Relaxed structures from a DFT study of an adlayer of atomic C on Ru(10-15)

They can include metastable forms and reference structures, such as a clean host or a free molecule. Learned potentials proposed many of the starting structures, and made any amorphous part.

A slab (C17Ru80), relaxed in rev-vdW-DF2 with the first 40 atoms held:
97
Lattice="12.5651 0 0 -1.1695 10.7792 0 0 0 22.5" pbc="T T F"
Ru 6.883 0.747 6
Ru 6.591 3.442 6
Ru 6.299 6.136 6
Ru 6.006 8.831 6
Ru 0.308 0.034 6.134
Ru 0.016 2.728 6.134
Ru -0.276 5.423 6.134
Ru -0.569 8.118 6.134
Ru 4.544 1.856 6.804
Ru 4.252 4.551 6.804
Ru 3.96 7.246 6.804
Ru 3.667 9.941 6.804
Ru 10.535 1.143 6.937
Ru 10.242 3.838 6.937
Ru 9.95 6.533 6.937
Ru 9.657 9.227 6.937
Ru 2.498 0.271 7.607
Ru 2.205 2.966 7.607
Ru 1.913 5.661 7.607
Ru 1.621 8.355 7.607
Ru 8.196 2.252 7.741
Ru 7.903 4.947 7.741
Ru 7.611 7.642 7.741
Ru 7.318 10.337 7.741
Ru 0.159 1.381 8.411
Ru -0.134 4.075 8.411
Ru -0.426 6.77 8.411
Ru -0.718 9.465 8.411
Ru 6.149 0.667 8.544
Ru 5.857 3.362 8.544
Ru 5.564 6.057 8.544
Ru 5.272 8.752 8.544
Ru 10.385 2.49 9.214
Ru 10.092 5.185 9.214
Ru 9.8 7.88 9.214
Ru 9.508 10.574 9.214
Ru 3.81 1.777 9.348
Ru 3.518 4.471 9.348
Ru 3.225 7.166 9.348
Ru 2.933 9.861 9.348
Ru 1.818 0.238 10.032
Ru 8.324 0.894 9.98
Ru 8.022 3.592 9.968
Ru 7.729 6.293 9.974
Ru 7.443 8.99 9.98
Ru 1.472 2.911 10.093
Ru 0.863 8.257 10.148
Ru 1.138 5.585 10.156
Ru 5.988 2.006 10.839
Ru 5.694 4.712 10.839
Ru 5.395 7.402 10.846
Ru 11.658 3.967 10.887
Ru 11.348 6.694 10.877
Ru 5.104 10.093 10.858
Ru 12.045 1.332 10.996
Ru 11.08 9.365 10.971
Ru 3.987 0.433 11.727
Ru 9.633 2.395 11.737
Ru 3.711 3.123 11.681
Ru 9.35 5.107 11.706
Ru 3.377 5.8 11.669
Ru 9.088 7.801 11.731
Ru 3.075 8.524 11.676
C -0.235 10.775 11.693
Ru 8.766 10.487 11.751
C -0.143 2.698 12.566
Ru 1.218 4.25 12.606
Ru 7.579 0.822 12.731
Ru 7.309 3.523 12.712
Ru 7.036 6.215 12.72
Ru 0.92 6.897 12.663
Ru 6.752 8.894 12.727
Ru 1.442 1.478 12.942
Ru 0.648 9.557 12.948
C 9.434 1.02 13.244
C 3.363 1.752 13.161
C 9.181 3.727 13.218
C 3.041 4.378 13.176
C 8.917 6.407 13.217
C 2.755 7.112 13.168
C 8.629 9.11 13.235
C 2.537 9.837 13.216
Ru 11.112 3.924 13.484
C -0.134 5.378 13.506
Ru 10.853 6.598 13.523
Ru 11.344 1.264 13.607
Ru 4.647 7.316 13.629
C -0.477 8.088 13.57
Ru 10.549 9.322 13.642
Ru 5.249 1.935 13.717
Ru 4.922 4.624 13.683
Ru 4.419 10.001 13.693
C 0.332 0.122 13.937
C 6.298 3.432 14.303
C 6.004 6.101 14.287
C 5.741 8.758 14.321
C 6.58 0.72 14.366

A slab (C18Ru80), relaxed in rev-vdW-DF2 with the first 40 atoms held:
98
Lattice="12.5651 0 0 -1.1695 10.7792 0 0 0 22.5" pbc="T T F"
Ru 6.883 0.747 6
Ru 6.591 3.442 6
Ru 6.299 6.136 6
Ru 6.006 8.831 6
Ru 0.308 0.034 6.134
Ru 0.016 2.728 6.134
Ru -0.276 5.423 6.134
Ru -0.569 8.118 6.134
Ru 4.544 1.856 6.804
Ru 4.252 4.551 6.804
Ru 3.96 7.246 6.804
Ru 3.667 9.941 6.804
Ru 10.535 1.143 6.937
Ru 10.242 3.838 6.937
Ru 9.95 6.533 6.937
Ru 9.657 9.227 6.937
Ru 2.498 0.271 7.607
Ru 2.205 2.966 7.607
Ru 1.913 5.661 7.607
Ru 1.621 8.355 7.607
Ru 8.196 2.252 7.741
Ru 7.903 4.947 7.741
Ru 7.611 7.642 7.741
Ru 7.318 10.337 7.741
Ru 0.159 1.381 8.411
Ru -0.134 4.075 8.411
Ru -0.426 6.77 8.411
Ru -0.718 9.465 8.411
Ru 6.149 0.667 8.544
Ru 5.857 3.362 8.544
Ru 5.564 6.057 8.544
Ru 5.272 8.752 8.544
Ru 10.385 2.49 9.214
Ru 10.092 5.185 9.214
Ru 9.8 7.88 9.214
Ru 9.508 10.574 9.214
Ru 3.81 1.777 9.348
Ru 3.518 4.471 9.348
Ru 3.225 7.166 9.348
Ru 2.933 9.861 9.348
Ru 8.319 0.908 9.979
Ru 8.032 3.598 9.971
Ru 7.731 6.293 9.976
Ru 7.442 8.984 9.976
Ru 1.785 0.283 10.126
Ru 1.465 2.883 10.115
Ru 0.919 8.198 10.133
Ru 1.142 5.588 10.16
Ru 5.985 1.999 10.832
Ru 5.704 4.719 10.84
Ru 11.979 1.331 10.887
Ru 11.688 3.983 10.877
Ru 11.349 6.649 10.88
Ru 5.396 7.403 10.855
Ru 10.993 9.387 10.919
Ru 5.136 10.104 10.864
C 0.347 9.588 11.37
Ru 4.019 0.424 11.72
Ru 9.655 2.406 11.739
Ru 3.723 3.132 11.667
Ru 9.359 5.133 11.711
Ru 3.383 5.813 11.673
Ru 9.096 7.796 11.725
Ru 3.135 8.538 11.709
Ru 8.773 10.482 11.719
C -0.139 2.711 12.408
Ru 1.204 4.261 12.623
Ru 7.605 0.84 12.73
Ru 1.476 1.498 12.689
Ru 7.32 3.529 12.7
Ru 7.063 6.224 12.739
Ru 0.954 6.925 12.682
Ru 6.77 8.894 12.733
C 3.348 1.754 13.128
C 9.484 0.989 13.187
C 9.19 3.77 13.169
C 3.042 4.37 13.172
C 8.95 6.424 13.244
C 2.805 7.103 13.178
C 8.652 9.11 13.23
Ru 0.772 9.643 13.23
C 2.702 9.819 13.248
Ru 10.898 6.599 13.53
Ru 11.126 3.903 13.62
C -0.09 5.394 13.561
C -0.434 8.111 13.572
Ru 10.598 9.353 13.564
C 0.456 0.12 13.73
Ru 11.406 1.285 13.662
Ru 5.237 1.946 13.704
Ru 4.922 4.624 13.671
Ru 4.698 7.315 13.662
Ru 4.554 10.023 13.75
C 6.307 3.435 14.28
C 6.031 6.071 14.302
C 6.619 0.797 14.387
C 5.791 8.728 14.39
C 11.151 2.59 14.944

A slab (C18Ru80), relaxed in rev-vdW-DF2 with the first 40 atoms held:
98
Lattice="12.5651 0 0 -1.1695 10.7792 0 0 0 22.5" pbc="T T F"
Ru 6.883 0.747 6
Ru 6.591 3.442 6
Ru 6.299 6.136 6
Ru 6.006 8.831 6
Ru 0.308 0.034 6.134
Ru 0.016 2.728 6.134
Ru -0.276 5.423 6.134
Ru -0.569 8.118 6.134
Ru 4.544 1.856 6.804
Ru 4.252 4.551 6.804
Ru 3.96 7.246 6.804
Ru 3.667 9.941 6.804
Ru 10.535 1.143 6.937
Ru 10.242 3.838 6.937
Ru 9.95 6.533 6.937
Ru 9.657 9.227 6.937
Ru 2.498 0.271 7.607
Ru 2.205 2.966 7.607
Ru 1.913 5.661 7.607
Ru 1.621 8.355 7.607
Ru 8.196 2.252 7.741
Ru 7.903 4.947 7.741
Ru 7.611 7.642 7.741
Ru 7.318 10.337 7.741
Ru 0.159 1.381 8.411
Ru -0.134 4.075 8.411
Ru -0.426 6.77 8.411
Ru -0.718 9.465 8.411
Ru 6.149 0.667 8.544
Ru 5.857 3.362 8.544
Ru 5.564 6.057 8.544
Ru 5.272 8.752 8.544
Ru 10.385 2.49 9.214
Ru 10.092 5.185 9.214
Ru 9.8 7.88 9.214
Ru 9.508 10.574 9.214
Ru 3.81 1.777 9.348
Ru 3.518 4.471 9.348
Ru 3.225 7.166 9.348
Ru 2.933 9.861 9.348
Ru 8.322 0.91 9.974
Ru 8.033 3.592 9.975
Ru 7.729 6.296 9.977
Ru 7.443 8.983 9.968
Ru 1.78 0.267 10.129
Ru 1.465 2.871 10.128
Ru 0.913 8.194 10.11
Ru 1.147 5.574 10.16
Ru 5.986 2.008 10.836
Ru 5.71 4.714 10.847
Ru 5.394 7.4 10.843
Ru 11.973 1.324 10.895
Ru 11.675 3.97 10.884
Ru 11.335 6.667 10.891
Ru 10.999 9.367 10.947
Ru 5.135 10.099 10.854
C 0.351 9.556 11.381
Ru 4.038 0.443 11.687
Ru 9.66 2.408 11.747
Ru 3.717 3.133 11.661
Ru 9.357 5.116 11.704
Ru 3.373 5.811 11.668
Ru 9.089 7.801 11.732
Ru 3.101 8.544 11.704
Ru 8.759 10.499 11.71
C -0.078 2.681 12.433
Ru 0.981 6.835 12.522
Ru 1.246 4.224 12.576
Ru 7.611 0.838 12.745
Ru 1.498 1.392 12.684
Ru 7.333 3.524 12.727
Ru 7.05 6.22 12.742
Ru 6.734 8.903 12.714
C 3.341 1.762 13.118
C 9.498 0.998 13.202
C 9.212 3.77 13.184
C 3.056 4.405 13.185
C 8.943 6.395 13.212
C 2.725 7.178 13.211
C 8.602 9.158 13.201
Ru 0.725 9.445 13.217
C 2.564 9.892 13.236
C -0.074 5.502 13.521
Ru 11.163 3.936 13.586
Ru 10.866 6.642 13.579
C 0.503 0.015 13.749
Ru 11.434 1.271 13.652
Ru 5.231 1.946 13.691
Ru 4.939 4.625 13.661
Ru 4.638 7.318 13.655
Ru 10.497 9.355 13.693
Ru 4.448 10.029 13.72
C 6.307 3.427 14.3
C 6.003 6.106 14.299
C 5.74 8.755 14.329
C 6.598 0.764 14.362
C 10.835 7.973 14.849
C 11.196 2.604 14.897

A slab (C18Ru80), relaxed in rev-vdW-DF2 with the first 40 atoms held:
98
Lattice="12.5651 0 0 -1.1695 10.7792 0 0 0 22.5" pbc="T T F"
Ru 6.883 0.747 6
Ru 6.591 3.442 6
Ru 6.299 6.136 6
Ru 6.006 8.831 6
Ru 0.308 0.034 6.134
Ru 0.016 2.728 6.134
Ru -0.276 5.423 6.134
Ru -0.569 8.118 6.134
Ru 4.544 1.856 6.804
Ru 4.252 4.551 6.804
Ru 3.96 7.246 6.804
Ru 3.667 9.941 6.804
Ru 10.535 1.143 6.937
Ru 10.242 3.838 6.937
Ru 9.95 6.533 6.937
Ru 9.657 9.227 6.937
Ru 2.498 0.271 7.607
Ru 2.205 2.966 7.607
Ru 1.913 5.661 7.607
Ru 1.621 8.355 7.607
Ru 8.196 2.252 7.741
Ru 7.903 4.947 7.741
Ru 7.611 7.642 7.741
Ru 7.318 10.337 7.741
Ru 0.159 1.381 8.411
Ru -0.134 4.075 8.411
Ru -0.426 6.77 8.411
Ru -0.718 9.465 8.411
Ru 6.149 0.667 8.544
Ru 5.857 3.362 8.544
Ru 5.564 6.057 8.544
Ru 5.272 8.752 8.544
Ru 10.385 2.49 9.214
Ru 10.092 5.185 9.214
Ru 9.8 7.88 9.214
Ru 9.508 10.574 9.214
Ru 3.81 1.777 9.348
Ru 3.518 4.471 9.348
Ru 3.225 7.166 9.348
Ru 2.933 9.861 9.348
Ru 1.758 0.205 9.999
Ru 8.329 0.895 9.983
Ru 8.022 3.592 9.98
Ru 7.734 6.299 9.983
Ru 7.455 8.99 9.981
Ru 1.469 2.903 10.094
Ru 0.891 8.252 10.093
Ru 1.147 5.577 10.156
Ru 5.685 4.712 10.848
Ru 5.387 7.398 10.836
Ru 5.087 10.109 10.848
Ru 5.973 2.002 10.852
Ru 11.647 3.984 10.882
Ru 11.387 6.711 10.878
Ru 12.086 1.319 11.04
Ru 11.2 9.378 11.004
Ru 3.944 0.435 11.731
Ru 3.683 3.117 11.679
Ru 9.36 5.087 11.709
Ru 3.356 5.813 11.677
Ru 3.074 8.534 11.687
C 1.138 0.085 11.774
Ru 9.647 2.399 11.754
Ru 9.075 7.81 11.758
Ru 8.777 10.516 11.75
C -0.75 8.064 12.52
C -0.132 2.68 12.646
Ru 1.208 4.248 12.612
Ru 0.903 6.851 12.637
Ru 7.585 0.822 12.734
Ru 7.325 3.526 12.724
Ru 7.023 6.212 12.72
Ru 6.706 8.912 12.696
Ru 1.451 1.503 13.07
Ru 0.517 9.563 13.095
C 3.381 1.773 13.193
C 9.198 3.722 13.245
C 3.035 4.392 13.175
C 8.907 6.367 13.177
C 2.72 7.147 13.181
C 8.568 9.161 13.192
C 2.466 9.777 13.182
C 9.435 1.028 13.268
Ru 11.129 3.95 13.492
Ru 11.345 1.223 13.642
C -0.107 5.421 13.621
Ru 4.624 7.32 13.639
Ru 5.268 1.953 13.691
Ru 4.926 4.625 13.663
Ru 10.82 6.648 13.664
Ru 4.354 10.001 13.708
Ru 10.454 9.271 13.809
C 0.338 0.06 14.053
C 6.56 0.703 14.346
C 6.308 3.445 14.314
C 5.985 6.111 14.29
C 5.711 8.776 14.295
C 10.464 7.891 15.019

A slab (C19Ru80), relaxed in rev-vdW-DF2 with the first 40 atoms held:
99
Lattice="12.5651 0 0 -1.1695 10.7792 0 0 0 22.5" pbc="T T F"
Ru 6.883 0.747 6
Ru 6.591 3.442 6
Ru 6.299 6.136 6
Ru 6.006 8.831 6
Ru 0.308 0.034 6.134
Ru 0.016 2.728 6.134
Ru -0.276 5.423 6.134
Ru -0.569 8.118 6.134
Ru 4.544 1.856 6.804
Ru 4.252 4.551 6.804
Ru 3.96 7.246 6.804
Ru 3.667 9.941 6.804
Ru 10.535 1.143 6.937
Ru 10.242 3.838 6.937
Ru 9.95 6.533 6.937
Ru 9.657 9.227 6.937
Ru 2.498 0.271 7.607
Ru 2.205 2.966 7.607
Ru 1.913 5.661 7.607
Ru 1.621 8.355 7.607
Ru 8.196 2.252 7.741
Ru 7.903 4.947 7.741
Ru 7.611 7.642 7.741
Ru 7.318 10.337 7.741
Ru 0.159 1.381 8.411
Ru -0.134 4.075 8.411
Ru -0.426 6.77 8.411
Ru -0.718 9.465 8.411
Ru 6.149 0.667 8.544
Ru 5.857 3.362 8.544
Ru 5.564 6.057 8.544
Ru 5.272 8.752 8.544
Ru 10.385 2.49 9.214
Ru 10.092 5.185 9.214
Ru 9.8 7.88 9.214
Ru 9.508 10.574 9.214
Ru 3.81 1.777 9.348
Ru 3.518 4.471 9.348
Ru 3.225 7.166 9.348
Ru 2.933 9.861 9.348
Ru 8.318 0.908 9.979
Ru 8.041 3.586 9.996
Ru 7.736 6.282 9.981
Ru 7.435 8.993 9.981
Ru 1.437 2.879 10.119
Ru 1.746 0.194 10.158
Ru 1.163 5.577 10.153
Ru 0.874 8.295 10.152
Ru 5.989 2.041 10.847
Ru 5.668 4.673 10.79
Ru 5.407 7.426 10.816
Ru 5.103 10.066 10.775
Ru 11.982 1.292 10.864
Ru 11.725 4.011 10.89
Ru 11.115 9.376 10.917
Ru 11.371 6.702 10.955
Ru 4.016 0.434 11.62
Ru 3.63 3.154 11.639
Ru 3.172 8.552 11.621
Ru 3.445 5.853 11.654
Ru 9.438 5.084 11.761
Ru 9.075 7.8 11.849
Ru 8.814 10.53 11.783
Ru 9.766 2.413 11.921
Ru 1.078 6.913 12.511
Ru 7.624 0.838 12.568
Ru 7.409 3.441 12.645
Ru 7.029 6.175 12.628
Ru 0.82 9.671 12.593
C 11.322 1.22 12.681
Ru 1.458 1.587 12.709
C 10.924 3.886 12.671
Ru 6.713 9.017 12.751
C 10.001 9.345 12.801
Ru 1.051 4.249 12.9
C 10.264 6.508 12.861
C 2.95 4.421 13.024
C 3.318 1.704 13.106
C 2.853 7.183 13.115
C 2.659 9.83 13.125
C 7.83 7.648 13.424
Ru 11.35 8.1 13.398
Ru 5.191 1.972 13.552
C 8.621 2.082 13.562
Ru 4.951 4.614 13.555
Ru 4.634 7.284 13.809
Ru 4.45 10.112 13.781
C 0.422 2.676 13.882
C 6.928 4.716 13.879
C 0.461 5.839 13.943
Ru 11.209 5.19 14.071
Ru 10.797 10.716 14.055
C -0.141 9.575 14.19
C 5.651 8.806 14.398
Ru 11.077 2.462 14.47
C 5.356 0.824 14.92
C 4.519 5.814 14.908
C 11.144 0.784 15.419
C 10.863 4.12 15.48

A slab (C19Ru80), relaxed in rev-vdW-DF2 with the first 40 atoms held:
99
Lattice="12.5651 0 0 -1.1695 10.7792 0 0 0 22.5" pbc="T T F"
Ru 6.883 0.747 6
Ru 6.591 3.442 6
Ru 6.299 6.136 6
Ru 6.006 8.831 6
Ru 0.308 0.034 6.134
Ru 0.016 2.728 6.134
Ru -0.276 5.423 6.134
Ru -0.569 8.118 6.134
Ru 4.544 1.856 6.804
Ru 4.252 4.551 6.804
Ru 3.96 7.246 6.804
Ru 3.667 9.941 6.804
Ru 10.535 1.143 6.937
Ru 10.242 3.838 6.937
Ru 9.95 6.533 6.937
Ru 9.657 9.227 6.937
Ru 2.498 0.271 7.607
Ru 2.205 2.966 7.607
Ru 1.913 5.661 7.607
Ru 1.621 8.355 7.607
Ru 8.196 2.252 7.741
Ru 7.903 4.947 7.741
Ru 7.611 7.642 7.741
Ru 7.318 10.337 7.741
Ru 0.159 1.381 8.411
Ru -0.134 4.075 8.411
Ru -0.426 6.77 8.411
Ru -0.718 9.465 8.411
Ru 6.149 0.667 8.544
Ru 5.857 3.362 8.544
Ru 5.564 6.057 8.544
Ru 5.272 8.752 8.544
Ru 10.385 2.49 9.214
Ru 10.092 5.185 9.214
Ru 9.8 7.88 9.214
Ru 9.508 10.574 9.214
Ru 3.81 1.777 9.348
Ru 3.518 4.471 9.348
Ru 3.225 7.166 9.348
Ru 2.933 9.861 9.348
Ru 8.328 0.915 9.957
Ru 8.02 3.591 9.991
Ru 7.725 6.28 9.983
Ru 7.441 8.99 9.982
Ru 1.436 2.89 10.118
Ru 1.131 5.576 10.15
Ru 1.725 0.179 10.16
Ru 0.849 8.258 10.156
Ru 5.975 2.018 10.799
Ru 5.39 7.405 10.807
Ru 5.089 10.101 10.795
Ru 11.999 1.284 10.911
Ru 11.687 3.994 10.909
Ru 5.699 4.684 10.851
Ru 11.393 6.717 10.895
Ru 11.083 9.383 10.954
Ru 3.941 0.419 11.617
Ru 3.662 3.113 11.634
Ru 3.139 8.51 11.625
Ru 3.395 5.83 11.653
Ru 9.672 2.397 11.821
Ru 9.356 5.027 11.824
Ru 9.06 7.849 11.82
Ru 8.796 10.528 11.78
Ru 7.597 0.829 12.552
C 10.49 6.549 12.605
Ru 0.965 6.884 12.611
C 11.156 1.348 12.706
C 10.876 3.873 12.714
Ru 6.713 8.979 12.701
Ru 0.743 9.571 12.675
Ru 7.443 3.488 12.787
C 10.082 9.313 12.78
Ru 1.54 1.493 12.881
Ru 1.021 4.204 12.866
Ru 7.099 6.099 12.914
C 2.939 4.417 13.023
C 2.57 9.801 13.14
C 3.395 1.741 13.159
C 2.761 7.145 13.157
C 7.908 7.717 13.413
Ru 5.304 1.91 13.559
Ru 4.437 10.07 13.64
Ru 4.829 4.58 13.704
C 8.542 4.868 13.706
C 0.028 5.609 13.732
Ru 4.633 7.34 13.703
Ru 11.281 7.997 13.67
Ru 11.84 0.008 14.035
C 0.024 10.7 14.01
C 6.755 0.769 14.232
Ru 11.513 2.643 14.229
C 0.812 2.773 14.155
C 6.206 3.399 14.287
Ru 10.612 5.471 14.266
C 5.654 8.818 14.345
C 5.799 6.04 14.393
C 10.885 7.077 15.22
C 11.235 1.075 15.367
